Relaxed surfaces of ScLuVFe3 (P213)

Miller indices refer to the conventional cell with roughly a = 7.2 Å. A slab's termination, or an adsorbate's site, needn't be the most stable one. Unless it was free, the lattice is the bulk crystal's, which may come from another functional.

A (111) slab (36 Fe, 12 Lu, 12 Sc and 12 V atoms, net moment 41.1 μB), relaxed in r2SCAN with the first 29 atoms held:
72
Lattice="10.3002 0 0 5.1501 8.9202 0 0 0 27.388" pbc="T T F"
Lu 10.3 5.947 11.358
V 0 0 11.825
Fe 5.14 0 11.825
Fe 2.58 4.469 11.825
Fe 7.731 4.451 11.825
Sc 5.15 2.973 12.288
Sc 10.35 3.002 12.369
Sc 7.725 7.376 12.369
Sc 12.826 7.462 12.369
Fe 1.291 0.739 13.917
V 3.864 0.742 13.925
Fe 9.015 0.749 13.917
Fe 6.431 0.751 13.925
Fe 2.585 2.975 13.925
V 7.725 2.976 13.925
V 3.861 5.202 13.925
Fe 6.434 5.194 13.925
Fe 9.011 5.197 13.934
Fe 11.594 5.205 13.934
Fe 5.145 7.433 13.917
Fe 10.295 7.438 13.934
Lu 10.35 2.945 15.482
Lu 7.676 7.405 15.482
Lu 12.875 7.491 15.482
Lu 5.15 2.973 15.563
Fe 2.581 1.478 16.03
Fe 7.73 1.496 16.03
Fe 5.14 5.946 16.03
V 10.3 5.947 16.03
V 5.15 2.973 7.839
Fe 10.245 2.961 7.888
Fe 12.913 7.392 7.888
Fe 7.742 7.487 7.888
Sc 7.791 1.298 8.201
Sc 2.379 1.524 8.201
Sc 10.3 5.947 8.17
Sc 5.281 6.098 8.201
Fe 5.16 1.487 9.724
Fe 3.858 3.708 9.724
Fe 6.433 3.725 9.724
V 8.931 3.745 9.69
Fe 11.564 3.691 9.734
V 12.891 5.862 9.69
Fe 7.715 5.98 9.734
V 9.078 8.233 9.69
Fe 11.622 8.169 9.734
Fe 10.288 1.473 9.751
Fe 6.432 8.195 9.751
Fe 14.181 8.173 9.751
Lu 2.581 1.542 11.282
Lu 7.675 1.464 11.282
Lu 5.195 5.914 11.282
Sc 0 0 16.54
Sc 5.199 0.047 16.601
Sc 2.592 4.394 16.601
Sc 7.66 4.479 16.601
Fe 7.799 0.002 18.014
Fe 1.253 2.165 18.014
Fe 6.399 6.753 18.014
Fe 3.919 2.205 18.087
Fe 6.431 2.291 18.087
Fe 5.1 4.424 18.087
Fe 10.248 4.47 18.075
Fe 11.606 6.64 18.075
Fe 9.047 6.731 18.075
V 8.992 2.272 18.262
V 14.137 6.651 18.262
V 7.771 8.917 18.262
Lu 5.543 0.01 19.643
Lu 2.388 4.115 19.643
Lu 7.52 4.795 19.643
Lu 0 0 19.723

A (111) slab (36 Fe, 12 Lu, 12 Sc and 12 V atoms, net moment 41 μB), relaxed in r2SCAN with the first 29 atoms held:
72
Lattice="10.3002 0 0 5.1501 8.9202 0 0 0 27.3924" pbc="T T F"
V 5.15 2.973 11.362
Fe 10.29 2.973 11.362
Fe 7.73 7.443 11.362
Fe 12.881 7.425 11.362
Sc 10.3 5.947 11.825
Sc 7.725 1.43 11.906
Sc 2.526 1.515 11.906
Sc 5.2 5.975 11.906
Fe 5.145 1.486 13.454
Fe 10.295 1.492 13.47
Fe 3.864 3.722 13.454
Fe 6.441 3.713 13.454
V 9.015 3.716 13.462
Fe 11.581 3.725 13.461
Fe 7.735 5.949 13.461
V 12.875 5.949 13.462
Fe 6.444 8.179 13.47
V 9.011 8.176 13.462
Fe 11.584 8.167 13.461
Fe 14.161 8.17 13.47
Lu 2.575 1.544 15.019
Lu 7.676 1.458 15.019
Lu 5.199 5.918 15.019
Lu 10.3 5.947 15.1
V 0 0 15.567
Fe 5.14 0 15.567
Fe 2.58 4.469 15.567
Fe 7.731 4.451 15.567
Sc 5.15 2.973 16.03
Sc 0 0 7.755
Sc 12.643 4.098 7.826
Sc 7.528 4.843 7.826
Sc 10.73 8.9 7.826
V 9.005 2.263 9.103
V 14.138 6.667 9.103
V 7.757 8.911 9.103
Fe 3.879 2.198 9.304
Fe 6.457 2.26 9.304
Fe 5.114 4.462 9.304
Fe 10.268 4.505 9.295
Fe 11.565 6.639 9.295
Fe 9.068 6.696 9.295
Fe 7.779 0.014 9.363
Fe 1.273 2.177 9.363
Fe 6.399 6.73 9.363
Lu 7.744 4.51 10.813
Lu 12.823 4.451 10.813
Lu 10.334 8.879 10.813
Lu 0 0 10.873
Sc 10.35 3.005 16.13
Sc 7.727 7.375 16.13
Sc 12.824 7.461 16.13
Fe 1.284 0.724 17.623
Fe 6.465 0.746 17.639
Fe 9.031 0.75 17.623
Fe 2.564 2.949 17.639
Fe 6.422 5.225 17.639
Fe 5.135 7.446 17.623
V 3.919 0.686 17.671
V 7.747 3.051 17.671
V 3.785 5.183 17.671
Fe 9.008 5.205 17.669
Fe 11.589 5.199 17.669
Fe 10.303 7.437 17.669
Lu 10.416 2.816 19.276
Lu 5.15 2.973 19.309
Lu 7.531 7.412 19.276
Lu 12.954 7.612 19.276
Fe 2.63 1.42 19.477
Fe 7.756 1.568 19.477
Fe 5.064 5.933 19.477
V 10.3 5.947 19.556

A (110) slab (24 Fe, 8 Lu, 8 Sc and 8 V atoms, net moment 25 μB), relaxed in r2SCAN:
48
Lattice="7.2833 0 0 0 10.3002 0 0 0 25.5365" pbc="T T F"
V 4.981 5.107 7.749
Fe 4.596 0.008 7.873
Lu 1.579 5.13 8.746
Lu 1.833 10.216 8.836
V 6.421 1.417 8.877
Sc 3.791 7.734 8.907
Sc 3.629 2.579 9.023
Fe 6.349 9.014 9.029
Fe 6.372 6.503 9.108
Fe 6.325 3.899 9.184
Fe 4.546 0.007 10.203
Fe 0.903 2.567 10.204
Fe 4.469 5.155 10.199
Fe 0.899 7.741 10.183
Fe 2.72 1.276 11.446
V 2.673 6.442 11.425
Fe 2.715 9.004 11.43
Sc 0.031 10.258 11.426
Lu 5.401 2.623 11.539
Fe 2.684 3.879 11.452
Sc 7.224 5.157 11.464
Lu 5.468 7.74 11.489
V 4.547 0.012 12.776
V 0.905 2.563 12.76
Fe 4.519 5.169 12.763
Fe 0.877 7.707 12.774
Lu 1.827 5.135 14.048
Lu 1.759 10.252 13.997
Fe 6.361 1.299 14.09
Sc 3.673 2.617 14.111
Fe 6.357 3.872 14.106
V 6.315 6.434 14.112
Sc 3.582 7.718 14.072
Fe 6.326 8.996 14.085
Fe 4.545 0.008 15.333
Fe 0.904 2.568 15.333
Fe 0.828 7.72 15.337
Fe 4.541 5.134 15.354
Fe 2.73 6.372 16.429
Fe 2.683 8.976 16.352
Fe 2.708 3.861 16.507
Sc 7.27 10.296 16.513
Sc 0.15 5.141 16.629
V 2.78 1.159 16.659
Lu 5.475 2.659 16.701
Lu 5.221 7.745 16.79
Fe 0.955 2.567 17.664
V 1.339 7.768 17.788

A (100) slab (48 Fe, 16 Lu, 16 Sc and 16 V atoms, net moment 52.2 μB), relaxed in r2SCAN:
96
Lattice="7.2833 0 0 0 14.5667 0 0 0 29.8766" pbc="T T F"
Sc 0.141 14.331 7.704
Sc 3.357 11.113 7.804
V 6.375 2.589 8.574
V 6.233 10.027 8.561
Fe 4.671 0.762 8.679
Fe 2.712 6.408 8.741
Fe 4.4 8.277 8.731
Fe 0.913 4.559 8.808
Fe 0.891 11.84 8.819
Fe 2.707 13.677 8.764
Lu 5.421 5.5 9.241
Lu 2.058 1.924 9.33
Lu 1.751 9.1 9.481
Lu 5.434 12.749 9.523
Fe 6.426 0.898 10.362
Fe 4.626 2.727 10.399
Fe 2.773 4.569 10.395
V 0.851 6.383 10.402
Fe 6.318 8.211 10.404
Fe 4.506 10.033 10.382
Fe 2.728 11.81 10.447
V 0.925 13.682 10.438
Sc 3.667 7.303 11.249
Sc 3.694 0.045 11.285
Sc 0.063 3.58 11.266
Sc 0.034 10.87 11.373
Fe 0.956 0.909 12.2
Fe 2.757 2.723 12.176
V 4.582 4.554 12.161
Fe 6.351 6.357 12.168
Fe 0.896 8.196 12.206
Fe 2.725 10.015 12.23
Fe 6.396 13.652 12.227
V 4.559 11.843 12.254
Lu 5.53 1.785 13.077
Lu 1.786 5.414 13.137
Lu 5.485 9.069 13.094
Lu 1.793 12.712 13.181
V 2.748 0.914 14.031
Fe 0.932 2.725 14.016
Fe 6.375 4.543 14.001
Fe 4.546 6.366 13.996
V 2.721 8.187 14.012
Fe 6.375 11.837 14.048
Fe 4.558 13.665 14.037
Fe 0.906 10.008 14.051
Sc 7.248 7.247 14.884
Sc 7.267 14.538 14.925
Sc 3.625 3.671 14.952
Sc 3.606 10.961 14.993
V 6.389 2.728 15.845
Fe 0.917 4.543 15.839
Fe 2.734 6.372 15.828
Fe 4.547 8.201 15.826
Fe 4.574 0.917 15.86
V 6.363 10.021 15.865
Fe 0.904 11.842 15.88
Fe 2.733 13.666 15.875
Lu 5.434 5.496 16.696
Lu 5.428 12.795 16.74
Lu 1.888 1.856 16.8
Lu 1.843 9.139 16.783
Fe 2.755 4.556 17.65
V 0.918 6.365 17.622
Fe 6.367 8.194 17.646
Fe 6.399 0.919 17.701
Fe 4.597 2.732 17.676
Fe 4.537 10.013 17.67
Fe 2.709 11.852 17.709
V 0.94 13.654 17.715
Sc 3.676 7.338 18.503
Sc 3.705 0.061 18.611
Sc 0.052 3.597 18.591
Sc 0.026 10.905 18.627
V 4.567 4.526 19.438
Fe 6.37 6.398 19.43
Fe 0.985 0.915 19.477
Fe 2.785 2.744 19.515
Fe 0.865 8.176 19.495
Fe 2.676 9.997 19.473
V 4.493 11.825 19.475
Fe 6.414 13.639 19.482
Lu 1.793 5.46 20.354
Lu 5.392 9.108 20.396
Lu 5.7 1.717 20.546
Lu 1.78 12.708 20.636
Fe 6.348 4.532 21.112
Fe 4.533 6.368 21.058
Fe 0.758 9.931 21.145
Fe 6.353 11.8 21.136
Fe 4.555 13.649 21.069
Fe 1.03 2.88 21.198
V 2.733 1.053 21.302
V 2.591 8.181 21.316
Sc 6.999 7.096 22.073
Sc 3.783 3.877 22.173

A (201) slab (48 Fe, 16 Lu, 16 Sc and 16 V atoms, net moment 54.7 μB), relaxed in r2SCAN:
96
Lattice="7.2833 0 0 0 16.2861 0 0 0 28.1752" pbc="T T F"
Lu 1.973 0.946 7.694
V 2.863 7.512 8.089
V 5.081 11.818 8.097
Fe 0.928 3.767 8.243
Fe 6.38 15.846 8.181
Sc 7.23 6.57 8.403
Sc 3.821 14.7 8.458
Fe 4.553 1.096 8.916
Lu 5.285 4.054 8.921
Fe 0.926 9.344 8.941
Fe 2.589 5.328 8.995
Lu 1.674 12.181 9.011
Fe 6.381 13.569 8.986
Fe 2.719 2.816 9.63
Fe 0.941 15.107 9.572
Fe 4.534 6.885 9.717
Fe 6.43 11.015 9.769
Sc 0 1.583 9.987
Sc 3.627 9.814 10.013
Fe 2.721 0.38 10.426
V 0.799 4.502 10.443
V 6.311 8.546 10.375
Fe 4.519 12.612 10.386
Lu 1.849 7.37 10.907
Lu 5.496 15.467 10.882
V 4.542 2.049 11.238
Fe 6.341 6.113 11.207
Fe 0.952 10.188 11.225
V 2.704 14.238 11.205
Sc 3.674 4.901 11.599
Sc 7.275 13.011 11.607
Fe 6.332 3.658 12.015
Fe 2.713 11.819 12.004
Fe 4.534 7.753 12.069
Fe 0.916 15.869 12.061
Lu 5.409 10.638 12.443
Lu 1.751 2.395 12.455
Fe 6.347 1.216 12.871
Fe 0.875 5.289 12.877
Fe 2.72 9.378 12.879
Fe 4.516 13.439 12.86
Sc 3.568 0.019 13.337
Sc 0.013 8.094 13.289
Fe 4.524 2.854 13.672
Fe 2.713 6.92 13.698
V 0.911 10.99 13.678
V 6.353 15.063 13.709
Lu 5.479 5.685 14.037
Lu 1.838 13.858 14.138
Fe 0.882 0.403 14.503
V 2.711 4.48 14.466
V 4.553 8.553 14.497
Fe 6.355 12.624 14.478
Sc 7.209 3.238 14.838
Sc 3.655 11.45 14.886
Fe 2.705 2.041 15.305
Fe 0.875 6.104 15.315
Fe 6.362 10.165 15.296
Fe 4.516 14.254 15.298
Lu 5.392 0.862 15.72
Lu 1.767 8.905 15.732
Fe 4.557 3.674 16.114
Fe 0.892 11.79 16.106
Fe 6.354 7.724 16.171
Fe 2.69 15.885 16.161
Sc 3.634 6.532 16.569
Sc 0.032 14.642 16.577
V 0.9 1.208 16.937
V 6.345 5.306 16.97
Fe 4.594 9.355 16.95
Fe 2.699 13.43 16.969
Lu 1.854 4.076 17.293
Lu 5.49 12.173 17.269
Fe 6.362 2.877 17.749
V 4.441 15.041 17.732
Fe 0.877 6.931 17.789
V 2.669 10.997 17.8
Sc 3.642 1.674 18.188
Sc 7.269 9.729 18.162
Fe 2.788 8.529 18.407
Fe 6.361 0.441 18.545
Fe 0.893 12.658 18.459
Fe 4.583 4.436 18.603
Fe 2.74 5.974 19.189
Lu 5.315 7.362 19.164
Fe 4.567 10.199 19.235
Fe 6.23 14.216 19.18
Fe 0.911 2.162 19.26
Lu 1.643 15.489 19.254
Sc 0.18 4.843 19.717
Sc 3.588 12.974 19.772
Fe 4.569 15.776 19.932
Fe 2.738 3.697 19.994
V 1.439 7.725 20.078
V 6.505 12.031 20.086
Lu 5.614 2.311 20.481

A (210) slab (48 Fe, 16 Lu, 16 Sc and 16 V atoms, net moment 54 μB), relaxed in r2SCAN:
96
Lattice="7.2833 0 0 0 16.2861 0 0 0 28.1751" pbc="T T F"
Sc 3.461 1.453 7.812
V 0.302 6.939 8.072
V 2.618 11.24 8.075
Fe 6.345 2.905 8.18
Fe 4.559 14.963 8.249
Lu 1.698 4.079 8.337
Lu 5.59 12.141 8.289
Fe 0.919 1.336 8.886
Fe 4.554 9.372 8.939
Fe 6.341 5.164 8.966
Fe 2.867 13.41 8.969
Sc 0.183 14.651 9.039
Sc 3.821 6.577 9.131
Fe 4.52 3.63 9.58
Fe 2.741 15.894 9.635
Fe 0.947 11.842 9.716
Fe 6.306 7.728 9.788
Lu 5.477 0.852 10.005
Lu 1.823 8.92 9.974
Fe 2.73 2.062 10.422
Fe 0.925 6.115 10.388
V 6.419 10.192 10.403
V 4.664 14.21 10.447
Sc 7.269 3.271 10.819
Sc 3.622 11.364 10.871
V 0.937 0.402 11.241
V 2.74 4.49 11.195
Fe 4.505 8.556 11.24
Fe 6.4 12.608 11.215
Lu 5.483 5.702 11.638
Lu 1.812 13.817 11.638
Fe 2.735 6.913 12.012
Fe 6.409 15.065 12.033
Fe 4.554 2.854 12.052
Fe 0.94 10.974 12.067
Sc 0.055 8.092 12.438
Sc 3.716 0.049 12.463
Fe 0.941 5.288 12.844
Fe 6.401 1.23 12.856
Fe 2.737 9.36 12.871
Fe 4.589 13.438 12.883
Lu 1.888 2.426 13.323
Lu 5.441 10.636 13.288
V 6.395 3.654 13.684
V 4.552 7.739 13.688
Fe 2.746 11.808 13.689
Fe 0.944 15.875 13.684
Sc 7.257 13.045 14.039
Sc 3.616 4.869 14.136
Fe 4.585 2.039 14.491
Fe 6.388 6.106 14.486
V 0.91 10.176 14.487
V 2.753 14.261 14.491
Lu 1.799 7.279 14.887
Lu 5.53 15.488 14.852
Fe 2.76 0.398 15.319
Fe 0.947 4.476 15.292
Fe 6.378 8.554 15.304
Fe 4.583 12.626 15.331
Sc 0.075 1.58 15.712
Sc 3.696 9.822 15.737
Fe 2.767 2.849 16.142
Fe 4.582 6.941 16.108
Fe 0.912 15.061 16.123
Fe 6.377 11.001 16.163
Lu 5.453 4.098 16.537
Lu 1.842 12.213 16.538
V 4.578 1.226 16.934
Fe 0.863 9.358 16.935
Fe 2.759 5.306 16.961
V 6.382 13.425 16.98
Sc 7.263 6.55 17.304
Sc 3.627 14.644 17.356
V 1.022 3.704 17.728
V 2.777 7.722 17.772
Fe 4.567 11.8 17.787
Fe 6.372 15.853 17.753
Lu 1.835 0.777 18.17
Lu 5.465 8.994 18.201
Fe 2.664 10.187 18.387
Fe 6.383 2.021 18.54
Fe 4.589 6.073 18.46
Fe 0.878 14.284 18.595
Sc 0.179 11.337 19.044
Sc 3.825 3.264 19.136
Fe 6.508 4.505 19.206
Fe 0.912 8.543 19.236
Fe 2.7 12.751 19.209
Fe 4.561 0.292 19.289
Lu 5.34 13.836 19.838
Fe 0.918 2.952 19.926
Lu 1.948 5.773 19.886
Fe 2.704 15.01 19.995
V 6.26 6.675 20.1
V 3.944 10.976 20.104
Sc 7.103 0.176 20.363

A (211) slab (48 Fe, 16 Lu, 16 Sc and 16 V atoms, net moment 54.9 μB), relaxed in r2SCAN with the first 34 atoms held:
96
Lattice="10.3002 0 0 0 12.6151 0 0 0 27.182" pbc="T T F"
V 3.864 5.781 11.393
Fe 6.431 5.79 11.396
V 5.15 1.576 12.139
Fe 10.29 1.576 12.139
Lu 2.526 3.134 12.109
Lu 7.725 3.214 12.137
Fe 2.585 7.886 12.137
V 7.725 7.887 12.137
Sc 7.725 12.555 12.137
Sc 2.526 0.02 12.166
Fe 1.294 9.986 12.889
V 3.861 9.986 12.879
Fe 6.434 9.978 12.876
Fe 9.011 9.978 12.886
Sc 0 4.225 13.567
Fe 2.581 5.773 13.623
Fe 7.73 5.79 13.629
Lu 0.049 7.339 13.595
Fe 5.145 12.091 13.615
Fe 10.295 12.091 13.633
Sc 5.2 4.225 13.652
Lu 5.15 7.339 13.681
Fe 1.281 1.585 14.369
Fe 3.864 1.585 14.361
Fe 6.441 1.576 14.357
V 9.015 1.576 14.366
V 2.575 3.682 15.111
Fe 7.735 3.681 15.11
Sc 2.575 8.35 15.111
Sc 7.676 8.43 15.139
V 0 9.986 15.113
Fe 5.14 9.986 15.112
Lu 7.676 11.544 15.082
Lu 2.575 11.624 15.111
Lu 0.038 3.142 7.586
Lu 5.157 3.17 7.707
Sc 5.285 12.586 7.724
Sc 10.29 12.575 7.664
Fe 2.578 1.588 7.867
Fe 7.742 1.6 7.886
Fe 10.29 7.969 7.919
V 8.968 10.008 8.432
Fe 1.25 9.959 8.557
Fe 3.887 10.113 8.561
Fe 6.393 10.102 8.571
Lu 2.663 7.412 8.979
Lu 7.597 7.367 9
V 2.567 12.083 9.125
Sc 2.564 4.11 9.232
V 10.291 5.818 9.238
Fe 7.734 12.093 9.216
Sc 7.679 4.176 9.268
Fe 5.135 5.654 9.328
Fe 1.266 1.574 9.876
Fe 3.89 1.578 9.882
Fe 6.426 1.579 9.9
V 9.033 1.577 9.891
Fe 0.002 3.68 10.602
Fe 7.71 9.977 10.649
Fe 5.148 3.64 10.653
Sc 0.066 8.408 10.678
Sc 5.153 8.438 10.652
Fe 2.579 9.95 10.653
Lu 0.002 11.538 10.722
Lu 5.185 11.564 10.662
Fe 1.313 5.783 11.374
Fe 8.993 5.793 11.375
Fe 1.306 5.795 15.896
Fe 3.829 5.8 15.894
Fe 6.451 5.808 15.894
V 8.961 5.795 15.9
Lu 5.202 3.14 16.525
Fe 2.577 1.576 16.583
Fe 7.713 1.584 16.575
Lu 10.292 3.111 16.632
Fe 5.137 7.889 16.648
Fe 10.295 7.913 16.59
Sc 5.167 12.6 16.555
Sc 0.021 12.574 16.719
Fe 1.307 9.976 17.193
Fe 6.475 9.962 17.168
Fe 9.015 10 17.186
V 3.928 9.99 17.405
Fe 10.275 5.787 17.877
V 5.136 5.826 18.033
Fe 2.557 12.111 17.977
Sc 7.727 4.131 18.135
Sc 2.519 4.179 18.13
Lu 2.416 7.422 18.15
Lu 7.776 7.589 18.199
V 7.652 12.005 18.174
Fe 6.46 1.644 18.642
Fe 1.352 1.532 18.657
Fe 8.92 1.494 18.668
V 3.87 1.525 18.807
Fe 5.137 3.584 19.327
